Relaxed surfaces of AlVO3 (R-3)

Miller indices refer to the conventional cell with roughly a = 4.9 Å, c = 13.5 Å. A slab's termination, or an adsorbate's site, needn't be the most stable one. Unless it was free, the lattice is the bulk crystal's, which may come from another functional.

A (01-12) slab with H added as an adsorbate (12 Al, 1 H, 36 O and 12 V atoms, net moment 1 μB), relaxed in r2SCAN+U with the first 20 atoms held:
61
Lattice="7.1955 0 0 -0.5573 7.1836 0 0 0 24.135" pbc="T T F"
O 1.841 2.525 6.125
O 5.16 6.117 6.124
O 4.311 1.435 6.188
O 0.435 5.027 6.187
V 6.103 0.744 6.459
V 2.227 4.336 6.458
Al 2.658 0.94 6.64
Al 5.977 4.532 6.64
O 0.83 0.455 7.108
O 6.337 2.771 7.06
O 4.149 4.047 7.108
O 2.461 6.363 7.061
V 0.893 2.416 7.901
Al 4.553 2.397 7.877
Al 0.676 5.988 7.877
V 4.212 6.008 7.901
O 2.839 1.747 8.306
O 6.158 5.339 8.305
O 5.405 0.71 8.367
O 1.528 4.301 8.367
O 5.101 2.895 9.608
O 1.207 6.486 9.602
O 0.433 1.828 9.78
O 3.772 5.417 9.751
V 2.335 1.113 10.104
Al 5.922 1.15 10.076
V 5.659 4.72 10.11
Al 2.056 4.759 10.077
O 4.145 0.804 10.84
O 2.443 3.074 10.803
O 0.256 4.378 10.848
O 5.765 6.67 10.824
V 4.242 2.762 11.516
Al 0.654 2.713 11.555
V 0.386 6.313 11.554
Al 3.971 6.31 11.555
O 2.283 5.652 11.788
O 6.137 2.046 11.875
O 1.499 0.957 12.03
O 4.793 4.571 12.042
O 1.165 3.121 13.267
O 4.453 6.765 13.287
O 3.73 2.148 13.36
O -0.191 5.731 13.392
Al 2.04 1.487 13.732
V 5.641 1.473 13.72
V 1.8 5.059 13.727
Al 5.314 5.084 13.784
O 5.767 3.43 14.531
O 0.21 1.142 14.565
O 1.826 7.055 14.621
O 3.631 4.719 14.7
Al 3.914 2.96 15.027
Al 0.02 6.589 14.98
V 0.433 3.037 15.128
V 3.79 6.737 15.199
O 4.724 1.381 15.537
O 2.238 2.508 15.496
O 5.599 6.107 15.51
O 0.805 4.961 15.755
H 1.538 4.991 16.376

A (01-12) slab with H added as an adsorbate (12 Al, 1 H, 36 O and 12 V atoms, net moment 1 μB), relaxed in r2SCAN+U with the first 20 atoms held:
61
Lattice="7.1955 0 0 -0.5573 7.1836 0 0 0 24.135" pbc="T T F"
O 1.841 2.525 6.125
O 5.16 6.117 6.124
O 4.311 1.435 6.188
O 0.435 5.027 6.187
V 6.103 0.744 6.459
V 2.227 4.336 6.458
Al 2.658 0.94 6.64
Al 5.977 4.532 6.64
O 0.83 0.455 7.108
O 6.337 2.771 7.06
O 4.149 4.047 7.108
O 2.461 6.363 7.061
V 0.893 2.416 7.901
Al 4.553 2.397 7.877
Al 0.676 5.988 7.877
V 4.212 6.008 7.901
O 2.839 1.747 8.306
O 6.158 5.339 8.305
O 5.405 0.71 8.367
O 1.528 4.301 8.367
O 5.104 2.898 9.604
O 1.2 6.487 9.608
O 0.438 1.824 9.776
O 3.768 5.416 9.75
V 2.332 1.11 10.108
Al 5.927 1.15 10.068
V 5.663 4.727 10.115
Al 2.051 4.756 10.083
O 4.142 0.808 10.835
O 2.438 3.073 10.813
O 5.761 6.677 10.823
O 0.254 4.369 10.862
V 4.253 2.773 11.502
Al 0.661 2.702 11.57
V 0.378 6.313 11.57
Al 3.961 6.309 11.553
O 2.277 5.647 11.79
O 6.148 2.055 11.864
O 4.797 4.588 12.041
O 1.485 0.964 12.05
O 3.751 2.182 13.319
O 1.1 3.039 13.324
O 4.431 6.81 13.293
O -0.234 5.77 13.386
Al 2.129 1.514 13.712
V 5.616 1.462 13.675
V 1.748 5.043 13.735
Al 5.313 5.044 13.802
O 5.769 3.352 14.545
O 1.763 7.069 14.538
O 3.609 4.666 14.611
Al 3.934 2.931 15.032
O 0.031 1.075 15.106
Al 0.021 6.448 15.087
V 3.682 6.624 15.182
V 0.529 3.196 15.27
O 4.731 1.298 15.518
O 2.28 2.415 15.45
O 5.523 5.997 15.497
H 6.404 1.051 15.669
O 0.837 4.956 15.695

A (01-12) slab with H added as an adsorbate (12 Al, 1 H, 36 O and 12 V atoms, net moment 1 μB), relaxed in r2SCAN+U with the first 20 atoms held:
61
Lattice="7.1955 0 0 -0.5573 7.1836 0 0 0 24.135" pbc="T T F"
O 1.841 2.525 6.125
O 5.16 6.117 6.124
O 4.311 1.435 6.188
O 0.435 5.027 6.187
V 6.103 0.744 6.459
V 2.227 4.336 6.458
Al 2.658 0.94 6.64
Al 5.977 4.532 6.64
O 0.83 0.455 7.108
O 6.337 2.771 7.06
O 4.149 4.047 7.108
O 2.461 6.363 7.061
V 0.893 2.416 7.901
Al 4.553 2.397 7.877
Al 0.676 5.988 7.877
V 4.212 6.008 7.901
O 2.839 1.747 8.306
O 6.158 5.339 8.305
O 5.405 0.71 8.367
O 1.528 4.301 8.367
O 5.089 2.902 9.591
O 1.216 6.484 9.619
O 0.456 1.82 9.751
O 3.749 5.421 9.781
V 2.34 1.121 10.111
Al 5.935 1.159 10.075
Al 2.042 4.743 10.078
V 5.654 4.717 10.109
O 4.129 0.784 10.841
O 2.439 3.077 10.821
O 0.264 4.394 10.85
O 5.766 6.67 10.811
V 4.278 2.747 11.514
V 0.359 6.343 11.543
Al 0.643 2.714 11.55
Al 3.971 6.303 11.569
O 6.16 2.061 11.768
O 2.252 5.625 11.886
O 4.817 4.572 12.031
O 1.472 0.976 12.064
O 3.747 2.206 13.329
O 1.102 3.106 13.312
O 4.441 6.722 13.283
O -0.165 5.752 13.393
Al 2.144 1.542 13.705
V 5.657 1.471 13.711
V 1.775 5.052 13.741
Al 5.31 5.078 13.78
O 1.782 7.07 14.514
O 5.738 3.449 14.614
O 3.513 4.696 14.591
Al 3.946 2.934 15.037
Al 0.025 6.484 15.094
V 0.463 3.159 15.249
V 3.742 6.724 15.181
O 0.053 1.08 15.263
O 2.26 2.436 15.419
O 5.53 6.006 15.485
O 4.695 1.331 15.647
O 0.89 4.959 15.567
H 6.368 1.054 15.743

A (01-12) slab with H added as an adsorbate (12 Al, 1 H, 36 O and 12 V atoms, net moment 1 μB), relaxed in r2SCAN+U with the first 20 atoms held:
61
Lattice="7.1955 0 0 -0.5573 7.1836 0 0 0 24.135" pbc="T T F"
O 1.841 2.525 6.125
O 5.16 6.117 6.124
O 4.311 1.435 6.188
O 0.435 5.027 6.187
V 6.103 0.744 6.459
V 2.227 4.336 6.458
Al 2.658 0.94 6.64
Al 5.977 4.532 6.64
O 0.83 0.455 7.108
O 6.337 2.771 7.06
O 4.149 4.047 7.108
O 2.461 6.363 7.061
V 0.893 2.416 7.901
Al 4.553 2.397 7.877
Al 0.676 5.988 7.877
V 4.212 6.008 7.901
O 2.839 1.747 8.306
O 6.158 5.339 8.305
O 5.405 0.71 8.367
O 1.528 4.301 8.367
O 5.102 2.897 9.604
O 1.216 6.482 9.617
O 0.445 1.824 9.762
O 3.754 5.424 9.771
V 2.331 1.116 10.112
Al 5.936 1.151 10.067
V 5.666 4.732 10.114
Al 2.043 4.751 10.081
O 4.138 0.792 10.826
O 2.44 3.078 10.798
O 5.772 6.68 10.812
O 0.262 4.382 10.853
V 4.255 2.765 11.487
Al 0.675 2.714 11.575
V 0.376 6.333 11.557
Al 3.962 6.31 11.562
O 6.163 2.06 11.83
O 2.262 5.618 11.884
O 4.807 4.603 12.016
O 1.477 0.968 12.054
O 3.772 2.168 13.274
O 1.133 3.077 13.307
O 4.496 6.818 13.272
O -0.165 5.71 13.379
Al 2.141 1.537 13.746
V 5.653 1.493 13.651
V 1.759 5.01 13.789
Al 5.338 5.04 13.768
O 5.697 3.369 14.494
O 3.552 4.69 14.523
O 1.839 7.046 14.453
Al 3.96 2.936 15.001
O 0.068 1.007 15.056
Al 0.043 6.438 15.083
V 3.73 6.659 15.157
V 0.48 3.114 15.348
O 2.381 2.367 15.43
O 4.807 1.282 15.502
O 5.535 5.939 15.464
H 6.418 0.997 15.601
O 0.981 5.043 15.608

A (01-12) slab with H added as an adsorbate (12 Al, 1 H, 36 O and 12 V atoms, net moment 1 μB), relaxed in r2SCAN+U with the first 20 atoms held:
61
Lattice="7.1955 0 0 -0.5573 7.1836 0 0 0 24.135" pbc="T T F"
O 1.841 2.525 6.125
O 5.16 6.117 6.124
O 4.311 1.435 6.188
O 0.435 5.027 6.187
V 6.103 0.744 6.459
V 2.227 4.336 6.458
Al 2.658 0.94 6.64
Al 5.977 4.532 6.64
O 0.83 0.455 7.108
O 6.337 2.771 7.06
O 4.149 4.047 7.108
O 2.461 6.363 7.061
V 0.893 2.416 7.901
Al 4.553 2.397 7.877
Al 0.676 5.988 7.877
V 4.212 6.008 7.901
O 2.839 1.747 8.306
O 6.158 5.339 8.305
O 5.405 0.71 8.367
O 1.528 4.301 8.367
O 5.079 2.893 9.603
O 1.221 6.483 9.619
O 0.449 1.824 9.747
O 3.75 5.424 9.777
V 2.336 1.124 10.111
Al 5.935 1.161 10.08
Al 2.047 4.745 10.076
V 5.653 4.71 10.1
O 4.132 0.774 10.848
O 2.44 3.078 10.81
O 0.267 4.401 10.845
O 5.767 6.666 10.815
Al 0.647 2.72 11.547
V 4.254 2.71 11.538
V 0.368 6.344 11.542
Al 3.98 6.311 11.572
O 6.158 2.067 11.783
O 2.269 5.635 11.905
O 1.477 0.978 12.035
O 4.799 4.563 12.002
O 3.685 2.189 13.347
O 1.136 3.179 13.277
O 4.524 6.7 13.32
O -0.163 5.723 13.392
V 5.672 1.487 13.746
Al 5.322 5.033 13.671
Al 2.007 1.518 13.757
V 1.833 5.026 13.756
O 1.917 7.022 14.494
O 5.726 3.497 14.618
O 3.598 4.742 14.645
O 0.324 1.101 14.652
Al 3.921 2.934 15.025
Al 0.139 6.569 14.992
V 0.456 3.107 15.19
V 3.737 6.818 15.176
O 2.26 2.5 15.476
O 0.856 4.968 15.553
O 4.667 1.366 15.659
O 5.661 6.135 15.7
H 5.731 5.374 16.284

A (01-12) slab with H added as an adsorbate (12 Al, 1 H, 36 O and 12 V atoms, net moment 1 μB), relaxed in r2SCAN+U with the first 20 atoms held:
61
Lattice="7.1955 0 0 -0.5573 7.1836 0 0 0 24.135" pbc="T T F"
O 1.841 2.525 6.125
O 5.16 6.117 6.124
O 4.311 1.435 6.188
O 0.435 5.027 6.187
V 6.103 0.744 6.459
V 2.227 4.336 6.458
Al 2.658 0.94 6.64
Al 5.977 4.532 6.64
O 0.83 0.455 7.108
O 6.337 2.771 7.06
O 4.149 4.047 7.108
O 2.461 6.363 7.061
V 0.893 2.416 7.901
Al 4.553 2.397 7.877
Al 0.676 5.988 7.877
V 4.212 6.008 7.901
O 2.839 1.747 8.306
O 6.158 5.339 8.305
O 5.405 0.71 8.367
O 1.528 4.301 8.367
O 5.096 2.885 9.613
O 1.22 6.483 9.617
O 0.436 1.832 9.763
O 3.753 5.424 9.767
V 2.332 1.123 10.112
Al 5.934 1.147 10.076
V 5.662 4.722 10.103
Al 2.046 4.755 10.075
O 4.14 0.776 10.83
O 2.444 3.086 10.791
O 0.266 4.394 10.849
O 5.776 6.672 10.814
V 4.242 2.727 11.504
Al 0.664 2.724 11.561
V 0.382 6.343 11.553
Al 3.977 6.311 11.567
O 6.154 2.051 11.858
O 2.274 5.645 11.901
O 1.485 0.993 12.025
O 4.794 4.576 11.982
O 3.775 2.143 13.299
O 1.184 3.175 13.269
O 4.559 6.734 13.302
O -0.181 5.699 13.374
V 5.737 1.466 13.74
Al 5.334 5.008 13.665
Al 2.036 1.542 13.771
V 1.784 4.979 13.764
O 1.925 7.021 14.396
O 5.717 3.453 14.549
O 0.273 1.058 14.572
O 3.632 4.729 14.598
Al 3.968 2.929 14.984
Al 0.138 6.549 14.973
V 3.687 6.72 15.117
V 0.472 3.096 15.326
O 2.378 2.394 15.441
O 4.79 1.3 15.477
O 0.953 5.095 15.594
O 5.647 6.088 15.66
H 5.746 5.329 16.241

A (01-12) slab with H added as an adsorbate (12 Al, 1 H, 36 O and 12 V atoms, net moment 1 μB), relaxed in r2SCAN+U with the first 20 atoms held:
61
Lattice="7.1955 0 0 -0.5573 7.1836 0 0 0 24.135" pbc="T T F"
O 1.841 2.525 6.125
O 5.16 6.117 6.124
O 4.311 1.435 6.188
O 0.435 5.027 6.187
V 6.103 0.744 6.459
V 2.227 4.336 6.458
Al 2.658 0.94 6.64
Al 5.977 4.532 6.64
O 0.83 0.455 7.108
O 6.337 2.771 7.06
O 4.149 4.047 7.108
O 2.461 6.363 7.061
V 0.893 2.416 7.901
Al 4.553 2.397 7.877
Al 0.676 5.988 7.877
V 4.212 6.008 7.901
O 2.839 1.747 8.306
O 6.158 5.339 8.305
O 5.405 0.71 8.367
O 1.528 4.301 8.367
O 5.091 2.894 9.608
O 1.218 6.483 9.612
O 0.442 1.827 9.761
O 3.757 5.422 9.765
V 2.335 1.119 10.109
Al 5.931 1.156 10.078
Al 2.048 4.748 10.074
V 5.659 4.716 10.108
O 4.139 0.786 10.83
O 2.443 3.077 10.803
O 0.263 4.389 10.844
O 5.773 6.668 10.818
V 4.246 2.736 11.527
V 0.383 6.331 11.548
Al 3.971 6.305 11.549
Al 0.655 2.712 11.551
O 6.152 2.054 11.826
O 2.27 5.631 11.858
O 1.479 0.968 12.035
O 4.785 4.583 12.025
O 3.698 2.093 13.325
O 1.144 3.181 13.267
O 4.479 6.786 13.27
O -0.152 5.646 13.397
V 5.642 1.456 13.714
V 1.76 4.967 13.707
Al 1.988 1.463 13.797
Al 5.293 5.039 13.765
O 0.221 1.041 14.502
O 5.616 3.379 14.475
O 1.833 6.923 14.525
O 3.496 4.7 14.581
Al 3.878 2.898 15.003
Al -0.015 6.531 14.993
V 3.783 6.744 15.181
V 0.335 3 15.255
O 2.272 2.383 15.465
O 5.546 5.987 15.457
O 4.728 1.325 15.578
O 0.786 4.999 15.794
H 1.577 5.052 16.336

A (01-12) slab with H added as an adsorbate (12 Al, 1 H, 36 O and 12 V atoms, net moment 1 μB), relaxed in r2SCAN+U with the first 20 atoms held:
61
Lattice="7.1955 0 0 -0.5573 7.1836 0 0 0 24.135" pbc="T T F"
O 1.841 2.525 6.125
O 5.16 6.117 6.124
O 4.311 1.435 6.188
O 0.435 5.027 6.187
V 6.103 0.744 6.459
V 2.227 4.336 6.458
Al 2.658 0.94 6.64
Al 5.977 4.532 6.64
O 0.83 0.455 7.108
O 6.337 2.771 7.06
O 4.149 4.047 7.108
O 2.461 6.363 7.061
V 0.893 2.416 7.901
Al 4.553 2.397 7.877
Al 0.676 5.988 7.877
V 4.212 6.008 7.901
O 2.839 1.747 8.306
O 6.158 5.339 8.305
O 5.405 0.71 8.367
O 1.528 4.301 8.367
O 5.095 2.884 9.616
O 1.206 6.489 9.605
O 3.77 5.418 9.747
O 0.43 1.832 9.776
V 2.326 1.116 10.108
Al 5.928 1.146 10.077
V 5.662 4.719 10.099
Al 2.056 4.763 10.082
O 4.14 0.789 10.835
O 2.436 3.077 10.798
O 5.768 6.669 10.83
O 0.254 4.389 10.86
V 4.233 2.728 11.511
Al 0.651 2.721 11.562
V 0.389 6.328 11.563
Al 3.973 6.315 11.556
O 2.288 5.656 11.803
O 6.14 2.042 11.88
O 1.489 0.971 12.035
O 4.786 4.566 11.992
O 3.749 2.155 13.337
O 1.153 3.145 13.272
O 4.51 6.73 13.323
O -0.223 5.747 13.414
Al 5.321 5.01 13.66
Al 2.013 1.531 13.751
V 5.709 1.464 13.759
V 1.807 5.061 13.755
O 1.868 7.067 14.532
O 0.24 1.112 14.612
O 5.786 3.436 14.553
O 3.713 4.728 14.695
Al 3.94 2.94 15.012
Al 0.111 6.557 15.016
V 0.513 3.203 15.202
V 3.677 6.721 15.159
O 4.731 1.343 15.509
O 2.283 2.475 15.458
O 0.794 4.99 15.694
O 5.647 6.203 15.777
H 5.734 5.433 16.346

A (01-12) slab with H added as an adsorbate (12 Al, 1 H, 36 O and 12 V atoms, net moment 1 μB), relaxed in r2SCAN+U with the first 20 atoms held:
61
Lattice="7.1955 0 0 -0.5573 7.1836 0 0 0 24.135" pbc="T T F"
O 1.841 2.525 6.125
O 5.16 6.117 6.124
O 4.311 1.435 6.188
O 0.435 5.027 6.187
V 6.103 0.744 6.459
V 2.227 4.336 6.458
Al 2.658 0.94 6.64
Al 5.977 4.532 6.64
O 0.83 0.455 7.108
O 6.337 2.771 7.06
O 4.149 4.047 7.108
O 2.461 6.363 7.061
V 0.893 2.416 7.901
Al 4.553 2.397 7.877
Al 0.676 5.988 7.877
V 4.212 6.008 7.901
O 2.839 1.747 8.306
O 6.158 5.339 8.305
O 5.405 0.71 8.367
O 1.528 4.301 8.367
O 5.094 2.88 9.616
O 1.214 6.488 9.611
O 0.431 1.834 9.77
O 3.763 5.421 9.752
V 2.329 1.122 10.109
Al 5.929 1.148 10.078
V 5.658 4.717 10.096
Al 2.058 4.755 10.08
O 4.139 0.779 10.836
O 2.437 3.078 10.801
O 5.775 6.669 10.815
O 0.26 4.392 10.853
V 4.239 2.713 11.518
V 0.382 6.334 11.549
Al 0.644 2.72 11.557
Al 3.987 6.317 11.575
O 2.287 5.648 11.844
O 6.141 2.039 11.885
O 1.472 0.991 12.027
O 4.793 4.556 11.969
O 3.73 2.109 13.326
O 1.18 3.213 13.272
O 4.546 6.701 13.317
O -0.179 5.701 13.388
Al 5.308 5.008 13.646
Al 2.021 1.472 13.75
V 5.67 1.44 13.798
V 1.826 5.035 13.751
O 1.815 6.978 14.445
O 5.78 3.461 14.526
O 0.239 1.093 14.573
O 3.615 4.646 14.559
Al 3.917 2.906 15.008
Al 0.11 6.536 14.997
V 0.482 3.133 15.187
V 3.704 6.687 15.261
O 2.256 2.402 15.442
O 4.784 1.434 15.55
O 0.854 4.934 15.614
O 5.714 6.133 15.796
H 5.842 5.36 16.353

A (01-12) slab (12 Al, 36 O and 12 V atoms), relaxed in r2SCAN+U with the first 20 atoms held:
60
Lattice="7.1955 0 0 -0.5573 7.1836 0 0 0 24.135" pbc="T T F"
O 1.841 2.525 6.125
O 5.16 6.117 6.124
O 4.311 1.435 6.188
O 0.435 5.027 6.187
V 6.103 0.744 6.459
V 2.227 4.336 6.458
Al 2.658 0.94 6.64
Al 5.977 4.532 6.64
O 0.83 0.455 7.108
O 6.337 2.771 7.06
O 4.149 4.047 7.108
O 2.461 6.363 7.061
V 0.893 2.416 7.901
Al 4.553 2.397 7.877
Al 0.676 5.988 7.877
V 4.212 6.008 7.901
O 2.839 1.747 8.306
O 6.158 5.339 8.305
O 5.405 0.71 8.367
O 1.528 4.301 8.367
O 5.097 2.891 9.614
O 1.221 6.483 9.612
O 0.437 1.83 9.769
O 3.756 5.421 9.768
V 2.339 1.126 10.111
Al 5.926 1.155 10.075
Al 2.05 4.747 10.075
V 5.659 4.719 10.11
O 4.14 0.791 10.834
O 2.447 3.082 10.8
O 0.264 4.384 10.835
O 5.767 6.675 10.801
V 4.247 2.748 11.524
V 0.372 6.34 11.524
Al 0.66 2.719 11.559
Al 3.98 6.31 11.56
O 6.15 2.045 11.868
O 2.274 5.636 11.867
O 1.49 0.982 12.024
O 4.81 4.576 12.022
O 3.748 2.128 13.329
O 1.182 3.165 13.267
O -0.129 5.719 13.331
O 4.501 6.758 13.267
V 5.694 1.461 13.736
V 1.816 5.053 13.735
Al 2.035 1.48 13.757
Al 5.354 5.072 13.757
O 5.756 3.42 14.528
O 1.88 7.012 14.528
O 0.249 1.106 14.576
O 3.568 4.698 14.574
Al 3.93 2.937 14.993
Al 0.053 6.528 14.994
V 0.485 3.131 15.175
V 3.803 6.723 15.174
O 2.277 2.44 15.446
O 5.595 6.032 15.447
O 4.744 1.351 15.509
O 0.869 4.943 15.511
